Relaxed structures from a DFT study of interstitial H in amorphous In-Ga-Zn oxide (In:Ga:Zn = 2:1:1)

They can include metastable forms and reference structures, such as a clean host or a free molecule. Learned potentials proposed many of the starting structures, and made any amorphous part.

A periodic cell (Ga18HIn36O99Zn18, charge -1), relaxed in HSE06:
172
Lattice="12.9428 0 0 0 12.9428 0 0 0 12.9428" pbc="T T T"
O 8.758 11.633 0.037
O 9.223 4.014 0.113
O 7.008 8.89 0.111
O 1.8 3.142 0.246
H 2.624 2.654 0.406
O 2.622 12.305 0.416
O 10.111 1.005 0.644
In 12.417 9.267 0.553
Zn 5.522 10.098 0.601
O 9.993 8.706 0.667
Zn 6.923 7.123 0.803
In 1.549 6.196 0.924
Zn 8.502 9.917 0.903
O 12.284 2.953 0.969
In 4.896 4.736 1.114
O 3.751 9.474 1.101
In 4.29 0.395 1.199
O 5.961 11.894 1.324
O 11.215 11.355 1.353
Ga 8.821 4.617 1.86
Zn 2.596 10.996 1.913
Zn 9.456 12.338 1.95
In 7.275 2.108 2.004
O 10.726 5.294 2.043
O 5.393 6.752 1.961
O 0.75 10.36 2.015
Ga 0.809 3.064 2.147
O 6.924 4.22 2.113
O 8.306 6.469 2.143
O 12.348 7.857 2.11
In 10.851 2.06 2.231
In 10.276 7.362 2.262
O 5.292 1.668 2.517
O 0.973 4.889 2.5
O 2.298 2.13 2.607
O 2.265 7.108 2.725
Ga 12.406 11.598 2.728
O 9.108 2.995 2.776
O 8.463 10.622 2.809
O 7.897 0.296 2.892
In 4.199 8.218 2.889
Ga 6.782 11.568 3.011
O 3.344 12.42 3.127
O 5.656 9.902 3.239
O 0.474 0.052 3.327
In 0.991 8.741 3.262
In 3.997 3.394 3.356
Zn 12.024 4.768 3.393
O 10.608 0.352 3.469
In 6.61 5.86 3.543
O 12.349 2.825 3.566
O 2.879 9.623 3.825
Ga 2.224 0.788 3.878
Ga 1.759 5.835 4.101
O 11.705 10.561 4.073
O 10.047 7.903 4.269
O 5.358 7.275 4.526
Zn 5.597 1.165 4.583
In 9.627 10.114 4.562
In 4.2 11.06 4.635
O 5.977 12.221 4.561
In 8.821 0.836 4.735
O 2.712 4.437 4.797
O 12.923 5.773 4.819
Zn 6.339 8.903 4.773
In 12.18 0.947 4.866
O 3.807 1.872 4.915
O 5.509 4.476 4.873
O 7.239 2.233 5.099
O 7.977 5.551 5.183
O 0.312 8.579 5.162
Zn 11.611 7.55 5.311
O 1.25 1.47 5.426
O 2.681 7.031 5.353
O 7.995 9.206 5.592
Zn 8.742 7.31 5.737
O 8.766 11.883 5.706
O 10.429 1.63 5.829
Ga 7.081 3.961 5.773
In 4.335 5.878 5.937
Ga 12.528 10.351 5.856
O 3.145 12.077 6.143
O 5.34 9.947 6.194
O 12.681 12.188 6.174
In 2.482 2.937 6.327
O 10.836 9.813 6.401
Ga 1.86 8.235 6.495
Ga 12.88 5.506 6.691
Zn 1.439 12.854 6.68
O 11.3 6.411 6.862
In 7.129 10.874 6.934
Zn 10.18 11.484 7.085
O 0.774 9.672 7.242
O 5.383 6.972 7.413
O 0.758 4.06 7.463
O 3.607 4.4 7.454
O 1.06 6.801 7.471
O 5.993 12.712 7.48
Ga 10.044 1.646 7.606
O 6.81 4.313 7.602
Ga 4.975 8.786 7.645
Ga 4.132 12.707 7.554
O 8.758 7.558 7.702
O 3.163 8.815 7.748
O 2.786 1.215 7.858
O 8.216 1.781 7.967
Zn 12.659 8.101 8.163
O 10.501 3.227 8.346
In 7.177 6.349 8.301
O 8.756 10.709 8.32
O 10.462 12.929 8.256
Zn 5.114 3.693 8.533
Zn 2.163 5.372 8.463
Ga 6.835 0.865 8.746
Zn 10.463 6.293 8.676
O 6.311 9.448 8.689
Zn 8.517 3.541 8.848
Ga 9.265 9 8.775
O 0.057 1.546 8.87
O 3.774 11.53 8.883
In 2.077 10.223 8.954
O 11.022 8.519 9.055
O 5.464 1.929 9.344
In 12.315 3.606 9.262
O 8.853 5.406 9.316
O 0.414 11.462 9.404
Ga 1.817 1.431 9.454
O 12.178 5.702 9.509
In 11.94 0.013 9.737
O 0.88 8.579 9.796
Zn 9.152 12.154 9.796
O 7.411 12.849 10.209
O 4.741 4.37 10.336
O 2.281 5.846 10.288
O 6.718 6.831 10.27
O 1.461 3.031 10.41
In 12.252 9.882 10.366
O 8.732 8.836 10.6
O 10.719 11.235 10.605
O 7.774 3.282 10.739
O 2.394 0.344 10.773
O 10.162 0.744 10.845
In 6.555 9.027 10.755
In 4.169 12.041 10.848
In 0.443 6.811 10.888
In 4.865 6.266 11.149
O 2.592 10.631 11.113
O 4.546 8.255 11.152
O 11.441 3.328 11.257
In 8.05 5.32 11.321
In 5.841 2.482 11.392
In 2.885 4.144 11.466
O 5.757 10.821 11.609
O 11.755 8.269 11.693
O 12.814 0.346 11.832
Ga 9.927 8.095 11.808
Ga 1.402 12.057 11.904
In 9.258 2.19 11.961
O 9.736 6.309 12.032
O 5.067 0.51 12.082
In 0.149 2.353 12.071
In 2.951 8.936 12.192
O 0.061 10.753 12.191
In 6.999 12.491 12.306
In 10.869 12.296 12.447
O 0.145 5.48 12.499
O 6.358 5.598 12.594
O 4.388 3.112 12.715
In 11.165 4.844 12.762
O 3.38 5.761 12.834
O 1.282 7.97 12.766
O 7.353 1.639 12.882

A periodic cell (Ga18In36O99Zn18), relaxed in r2SCAN:
171
Lattice="12.9428 0 0 0 12.9428 0 0 0 12.9428" pbc="T T T"
O 3.335 5.658 0.022
O 8.745 11.636 0.026
O 9.18 4.037 0.1
O 6.966 8.903 0.151
O 1.858 2.729 0.251
In 12.412 9.285 0.547
O 2.424 12.546 0.458
O 10.124 0.995 0.629
In 3.594 1.354 0.748
O 9.961 8.692 0.702
Zn 5.46 10.11 0.695
Zn 6.9 7.159 0.832
In 5.085 4.818 0.938
Zn 8.47 9.934 0.924
O 12.263 3.043 0.958
In 1.474 6.263 0.963
O 3.658 9.503 1.214
O 11.182 11.254 1.312
O 6.04 11.818 1.343
Ga 8.807 4.589 1.842
Zn 2.637 11.159 1.773
Zn 9.383 12.367 1.914
In 7.141 2.068 1.993
Ga 0.945 2.989 2.011
O 5.327 6.656 2.014
O 12.403 7.766 2.027
O 0.821 10.33 2.047
O 6.786 4.204 2.11
O 10.737 5.257 2.06
O 8.281 6.42 2.144
In 10.847 2.082 2.208
O 5.069 1.909 2.293
In 10.305 7.329 2.284
O 1.113 4.791 2.445
O 2.418 2.022 2.712
Ga 12.376 11.529 2.661
O 9.028 2.976 2.751
O 2.263 7.094 2.769
O 8.391 10.644 2.82
O 7.816 0.323 2.91
In 4.117 8.172 3.032
Ga 6.698 11.623 3.038
O 0.286 0.112 3.141
In 0.924 8.695 3.313
O 5.461 9.852 3.316
O 10.543 0.342 3.436
Zn 12.094 4.705 3.359
O 3.098 12.151 3.375
O 12.409 2.763 3.513
In 6.656 5.871 3.572
Ga 1.971 0.559 3.768
In 4.241 2.889 3.879
O 11.716 10.508 4.03
Ga 1.85 5.649 4.088
O 9.985 7.93 4.255
O 2.744 9.292 4.504
In 9.589 10.141 4.51
O 5.397 7.242 4.586
O 5.939 12.135 4.647
In 8.86 0.851 4.694
O 2.822 4.182 4.702
In 12.146 0.991 4.841
O 5.558 4.413 4.819
O 0.104 5.591 4.772
Zn 6.323 8.923 4.788
In 4.094 10.98 4.811
O 7.303 2.222 5.196
O 7.983 5.545 5.232
O 0.193 8.463 5.184
O 1.317 1.368 5.37
O 2.696 6.754 5.392
Zn 5.895 0.889 5.54
O 4.192 1.82 5.646
Zn 11.375 7.769 5.601
O 7.981 9.216 5.598
Zn 8.69 7.328 5.728
O 8.78 11.894 5.706
O 10.43 1.707 5.807
Ga 7.127 3.948 5.827
Ga 12.548 10.342 5.805
In 4.42 5.82 6.007
O 12.589 12.201 6.115
Ga 2.007 8.334 6.23
O 5.362 9.922 6.256
O 3.059 11.989 6.347
O 10.844 9.762 6.357
In 2.431 2.909 6.459
Ga 0 5.568 6.618
Zn 1.355 12.788 6.718
O 11.276 6.307 6.822
In 7.149 10.841 6.956
O 0.866 9.752 7.125
Zn 10.213 11.468 7.057
O 1.101 6.877 7.41
O 5.974 12.831 7.374
O 0.795 4.103 7.462
O 3.608 4.448 7.501
O 5.417 6.972 7.458
Ga 10.041 1.665 7.588
O 6.784 4.324 7.626
Ga 4.065 12.855 7.612
O 8.819 7.593 7.682
O 3.181 8.787 7.716
Ga 4.992 8.78 7.705
O 2.689 1.258 7.93
O 8.208 1.801 7.972
Zn 12.827 8.197 8.126
O 10.435 12.933 8.207
O 10.487 3.247 8.341
In 7.24 6.372 8.29
O 8.795 10.708 8.319
Zn 5.072 3.671 8.548
Zn 2.17 5.501 8.457
Zn 10.541 6.329 8.659
O 6.329 9.474 8.736
Ga 6.846 0.873 8.762
O 0.004 1.581 8.845
Zn 8.545 3.572 8.846
Ga 9.332 9.008 8.796
In 2.142 10.287 8.867
O 3.861 11.587 8.912
O 11.118 8.53 8.98
O 5.421 1.896 9.296
In 12.309 3.648 9.252
O 8.912 5.445 9.309
O 0.447 11.51 9.345
Ga 1.736 1.482 9.502
O 12.239 5.738 9.529
In 11.892 0.019 9.698
O 0.97 8.64 9.789
Zn 9.088 12.137 9.809
O 6.659 6.829 10.226
O 7.316 12.801 10.216
O 2.439 5.901 10.321
In 12.296 9.904 10.339
O 1.378 3.117 10.408
O 4.696 4.25 10.417
O 10.705 11.207 10.549
O 8.751 8.806 10.601
O 7.774 3.313 10.703
O 2.376 0.438 10.819
O 10.076 0.708 10.804
In 6.545 9.034 10.807
In 0.506 6.852 10.885
In 4.181 12.104 10.868
In 4.721 6.26 10.959
O 4.531 8.26 11.205
O 2.587 10.727 11.153
In 5.87 2.49 11.334
O 11.355 3.314 11.25
In 8.072 5.364 11.294
In 2.782 4.083 11.627
O 11.768 8.289 11.678
O 5.698 10.826 11.675
O 12.727 0.344 11.758
Ga 9.943 8.105 11.836
In 9.272 2.207 11.939
Ga 1.351 12.122 11.881
O 9.771 6.315 12.049
O 4.981 0.631 12.078
In 0.099 2.346 12.078
In 2.947 9.021 12.216
O 0.059 10.774 12.182
O 0.219 5.422 12.448
In 10.824 12.259 12.415
In 6.903 12.506 12.417
O 6.376 5.718 12.517
O 1.287 7.985 12.721
O 4.473 3.145 12.81
In 11.187 4.842 12.764
O 7.346 1.659 12.863
